Relaxed surfaces of MoO3 (P63/m)

Miller indices refer to the conventional cell with roughly a = 10.6 Å, c = 3.7 Å. A slab's termination, or an adsorbate's site, needn't be the most stable one. Unless it was free, the lattice is the bulk crystal's, which may come from another functional.

A (10-10) slab (12 Mo and 36 O atoms), relaxed in r2SCAN with the first 18 atoms held:
48
Lattice="7.3853 0 0 0 10.7461 0 0 0 24.5319" pbc="T T F"
Mo 2.769 1.31 9.097
Mo 6.462 1.31 9.097
O 2.769 7.626 9.462
O 6.462 7.626 9.462
Mo 0.923 7.684 10.109
Mo 4.616 7.684 10.109
O 0.923 3.842 10.74
O 4.616 3.842 10.74
O 2.769 1.363 10.765
O 6.462 1.363 10.765
O 0.923 9.155 10.897
O 4.616 9.155 10.897
O 0.923 6.532 11.386
O 4.616 6.532 11.386
Mo 0.923 4.371 12.377
Mo 4.616 4.371 12.377
O 2.769 4.961 12.651
O 6.462 4.961 12.651
O 2.77 9.441 6.026
O 6.462 9.441 6.026
O 2.769 6.83 6.548
O 6.462 6.83 6.548
O 0.922 4.04 6.659
O 4.615 4.04 6.659
Mo 2.769 8.336 7.292
Mo 6.462 8.336 7.292
O 0.923 8.429 8
O 4.616 8.429 8
Mo 0.922 4.048 8.324
Mo 4.614 4.047 8.324
O 0.923 1.794 8.608
O 4.615 1.794 8.608
O 2.769 3.458 8.655
O 6.461 3.458 8.655
O 0.923 5.706 8.736
O 4.616 5.706 8.736
O 2.769 10.41 8.654
O 6.461 10.41 8.654
O 0.923 2.953 13.258
O 4.616 2.953 13.258
O 2.769 8.015 13.734
O 6.462 8.015 13.741
O 0.923 5.791 14.053
O 4.616 5.791 14.053
Mo 2.769 6.449 14.326
Mo 6.462 6.447 14.328
O 2.769 6.579 15.997
O 6.462 6.572 15.999

A (10-10) slab (12 Mo and 36 O atoms), relaxed in r2SCAN with the first 20 atoms held:
48
Lattice="7.3853 0 0 0 10.7461 0 0 0 24.5319" pbc="T T F"
O 2.77 9.441 6.029
O 6.462 9.441 6.029
O 2.769 6.83 6.551
O 6.462 6.83 6.551
O 0.922 4.04 6.662
O 4.615 4.04 6.662
Mo 2.769 8.336 7.295
Mo 6.462 8.336 7.295
O 0.923 8.429 8.003
O 4.616 8.429 8.003
Mo 0.922 4.048 8.328
Mo 4.614 4.047 8.328
O 0.923 1.794 8.611
O 4.615 1.794 8.611
O 2.769 3.458 8.658
O 6.461 3.458 8.658
O 0.923 5.706 8.739
O 4.616 5.706 8.739
O 2.769 10.41 8.658
O 6.461 10.41 8.658
Mo 2.77 1.306 9.132
Mo 6.462 1.306 9.132
O 2.769 7.612 9.486
O 6.462 7.612 9.486
Mo 0.923 7.702 10.089
Mo 4.615 7.702 10.089
O 0.922 3.794 10.674
O 4.615 3.794 10.674
O 2.769 1.276 10.794
O 6.462 1.276 10.794
O 0.923 9.169 10.891
O 4.616 9.169 10.891
O 0.922 6.517 11.352
O 4.615 6.517 11.352
Mo 0.922 4.334 12.319
Mo 4.615 4.334 12.319
O 2.769 4.901 12.605
O 6.461 4.901 12.606
O 0.923 2.915 13.197
O 4.615 2.915 13.197
O 2.769 7.974 13.67
O 6.462 7.974 13.674
O 0.923 5.747 13.998
O 4.615 5.747 13.998
Mo 2.769 6.41 14.265
Mo 6.461 6.409 14.267
O 2.769 6.548 15.935
O 6.462 6.544 15.937

A (10-10) slab with H added as an adsorbate (1 H, 12 Mo and 36 O atoms, net moment 1 μB), relaxed in r2SCAN with the first 20 atoms held:
49
Lattice="7.3853 0 0 0 10.7461 0 0 0 24.5319" pbc="T T F"
O 2.77 9.441 6.029
O 6.462 9.441 6.029
O 2.769 6.83 6.551
O 6.462 6.83 6.551
O 0.922 4.04 6.662
O 4.615 4.04 6.662
Mo 2.769 8.336 7.295
Mo 6.462 8.336 7.295
O 0.923 8.429 8.003
O 4.616 8.429 8.003
Mo 0.922 4.048 8.328
Mo 4.614 4.047 8.328
O 0.923 1.794 8.611
O 4.615 1.794 8.611
O 2.769 3.458 8.658
O 6.461 3.458 8.658
O 0.923 5.706 8.739
O 4.616 5.706 8.739
O 2.769 10.41 8.658
O 6.461 10.41 8.658
Mo 2.77 1.307 9.133
Mo 6.462 1.307 9.131
O 2.77 7.592 9.508
O 6.463 7.62 9.466
Mo 0.917 7.694 10.088
Mo 4.624 7.693 10.089
O 0.916 3.804 10.667
O 4.621 3.801 10.667
O 2.769 1.273 10.795
O 6.462 1.278 10.794
O 0.917 9.163 10.889
O 4.624 9.161 10.89
O 0.847 6.515 11.354
O 4.693 6.514 11.356
Mo 0.929 4.326 12.321
Mo 4.607 4.323 12.32
O 2.769 5.027 12.513
O 6.459 4.723 12.694
O 1.123 2.907 13.176
O 4.413 2.903 13.175
O 2.781 8.019 13.535
O 0.9 5.717 13.995
O 4.635 5.709 14.006
Mo 2.776 6.446 14.062
Mo 6.468 5.928 14.681
O 6.432 7.537 15.163
O 2.715 6.395 15.947
O 6.439 5.015 16.089
H 3.527 6.419 16.47

A (10-10) slab with H added as an adsorbate (1 H, 12 Mo and 36 O atoms, net moment 1 μB), relaxed in r2SCAN with the first 10 atoms held:
49
Lattice="7.3853 0 0 0 10.7461 0 0 0 24.5319" pbc="T T F"
O 2.769 6.579 6.032
O 6.462 6.572 6.029
Mo 2.769 6.449 7.702
Mo 6.462 6.447 7.7
O 0.923 5.791 7.976
O 4.616 5.791 7.976
O 2.769 8.015 8.294
O 6.462 8.015 8.288
O 0.923 2.953 8.77
O 4.616 2.953 8.77
O 2.769 4.938 9.363
O 6.462 4.938 9.358
Mo 0.922 4.371 9.649
Mo 4.617 4.371 9.649
O 0.919 6.524 10.651
O 4.62 6.523 10.652
O 2.771 1.161 11.104
O 6.461 1.257 11.092
O 0.88 9.167 11.112
O 4.66 9.166 11.109
O 0.918 3.827 11.293
O 4.621 3.827 11.293
Mo 0.92 7.703 11.918
Mo 4.62 7.704 11.917
O 6.463 7.59 12.544
O 2.77 7.673 12.489
Mo 2.769 1.368 12.744
Mo 6.461 1.306 12.759
O 2.77 3.408 13.239
O 0.888 1.801 13.269
O 4.649 1.801 13.271
O 6.462 3.477 13.32
O 0.948 5.694 13.288
O 4.592 5.694 13.288
O 6.463 10.423 13.278
O 2.767 10.448 13.519
Mo 0.922 4.021 13.641
Mo 4.616 4.021 13.641
O 0.911 8.537 13.993
O 4.628 8.544 13.987
Mo 2.769 8.806 14.591
Mo 6.46 8.457 14.697
O 2.767 7.02 15.241
O 0.992 3.959 15.311
O 4.546 3.961 15.311
O 6.452 6.96 15.467
O 6.461 9.573 15.956
O 2.785 9.56 16.067
H 2.861 6.819 16.178

A (10-10) slab with H added as an adsorbate (1 H, 12 Mo and 36 O atoms, net moment 1 μB), relaxed in r2SCAN with the first 10 atoms held:
49
Lattice="7.3853 0 0 0 10.7461 0 0 0 24.5319" pbc="T T F"
O 2.769 6.579 6.032
O 6.462 6.572 6.029
Mo 2.769 6.449 7.702
Mo 6.462 6.447 7.7
O 0.923 5.791 7.976
O 4.616 5.791 7.976
O 2.769 8.015 8.294
O 6.462 8.015 8.288
O 0.923 2.953 8.77
O 4.616 2.953 8.77
O 2.769 4.937 9.362
O 6.462 4.94 9.358
Mo 0.922 4.371 9.649
Mo 4.617 4.371 9.649
O 0.921 6.526 10.65
O 4.617 6.525 10.652
O 2.774 1.16 11.099
O 6.46 1.249 11.094
O 0.874 9.169 11.112
O 4.664 9.168 11.106
O 0.916 3.827 11.292
O 4.623 3.826 11.292
Mo 0.918 7.705 11.916
Mo 4.62 7.707 11.915
O 6.461 7.59 12.543
O 2.768 7.68 12.489
Mo 2.769 1.364 12.739
Mo 6.462 1.309 12.762
O 2.769 3.416 13.238
O 0.893 1.802 13.261
O 4.646 1.803 13.265
O 6.461 3.472 13.319
O 0.945 5.695 13.29
O 4.591 5.694 13.288
O 6.465 10.43 13.295
O 2.765 10.447 13.503
Mo 0.923 4.021 13.64
Mo 4.614 4.021 13.64
O 0.911 8.525 13.998
O 4.629 8.54 13.984
Mo 2.768 8.802 14.588
Mo 6.459 8.442 14.699
O 0.989 3.954 15.309
O 4.547 3.961 15.31
O 2.759 7.022 15.25
O 6.436 6.942 15.463
O 6.459 9.552 15.963
H 3.047 6.809 16.145
O 2.811 9.578 16.053

A (10-10) slab with H added as an adsorbate (1 H, 12 Mo and 36 O atoms, net moment 1 μB), relaxed in r2SCAN with the first 10 atoms held:
49
Lattice="7.3853 0 0 0 10.7461 0 0 0 24.5319" pbc="T T F"
O 2.769 6.579 6.032
O 6.462 6.572 6.029
Mo 2.769 6.449 7.702
Mo 6.462 6.447 7.7
O 0.923 5.791 7.976
O 4.616 5.791 7.976
O 2.769 8.015 8.294
O 6.462 8.015 8.288
O 0.923 2.953 8.77
O 4.616 2.953 8.77
O 2.768 4.948 9.348
O 6.462 4.941 9.371
Mo 4.611 4.387 9.617
Mo 0.926 4.367 9.657
O 4.61 6.547 10.639
O 0.919 6.504 10.656
O 6.55 1.135 11.044
O 2.67 1.166 11.081
O 0.91 9.149 11.104
O 4.614 9.203 11.091
O 0.972 3.81 11.288
O 4.569 3.865 11.309
Mo 0.916 7.691 11.918
Mo 4.608 7.74 11.898
O 2.767 7.628 12.503
O 6.45 7.612 12.507
Mo 2.748 1.28 12.741
Mo 6.47 1.268 12.704
O 4.615 1.751 13.068
O 0.908 1.754 13.247
O 6.488 3.391 13.195
O 4.592 5.71 13.248
O 0.933 5.645 13.302
O 2.756 10.424 13.339
O 6.461 10.418 13.323
O 2.736 3.358 13.384
Mo 4.615 4.027 13.379
Mo 0.905 3.971 13.676
O 0.912 8.425 13.995
O 4.608 8.463 13.978
Mo 2.763 8.373 14.698
Mo 6.449 8.362 14.695
O 4.693 3.732 15.231
O 0.754 3.917 15.343
O 6.418 6.848 15.427
O 2.787 6.865 15.434
H 5.489 3.935 15.742
O 6.458 9.447 15.974
O 2.756 9.46 15.976

A (10-10) slab (12 Mo and 36 O atoms), relaxed in r2SCAN with the first 10 atoms held:
48
Lattice="7.3853 0 0 0 10.7461 0 0 0 24.5319" pbc="T T F"
O 2.769 6.579 6.032
O 6.462 6.572 6.029
Mo 2.769 6.449 7.702
Mo 6.462 6.447 7.7
O 0.923 5.791 7.976
O 4.616 5.791 7.976
O 2.769 8.015 8.294
O 6.462 8.015 8.288
O 0.923 2.953 8.77
O 4.616 2.953 8.77
O 2.769 4.941 9.362
O 6.462 4.94 9.358
Mo 0.923 4.373 9.648
Mo 4.616 4.373 9.647
O 0.92 6.519 10.662
O 4.616 6.518 10.662
O 2.769 1.196 11.049
O 6.464 1.187 11.056
O 0.92 9.165 11.117
O 4.618 9.165 11.117
O 0.919 3.829 11.29
O 4.62 3.828 11.289
Mo 0.922 7.702 11.925
Mo 4.615 7.703 11.925
O 2.768 7.607 12.525
O 6.461 7.606 12.527
Mo 2.77 1.305 12.71
Mo 6.463 1.303 12.717
O 0.924 1.789 13.189
O 4.615 1.788 13.188
O 2.77 3.416 13.268
O 6.462 3.412 13.282
O 0.923 5.676 13.318
O 4.617 5.675 13.317
O 2.767 10.446 13.292
O 6.462 10.448 13.305
Mo 0.924 3.996 13.641
Mo 4.615 3.996 13.641
O 0.921 8.456 13.992
O 4.615 8.46 13.991
Mo 2.768 8.388 14.705
Mo 6.46 8.38 14.706
O 0.933 3.895 15.306
O 4.608 3.896 15.306
O 2.769 6.898 15.475
O 6.457 6.886 15.468
O 2.767 9.509 15.952
O 6.462 9.494 15.96
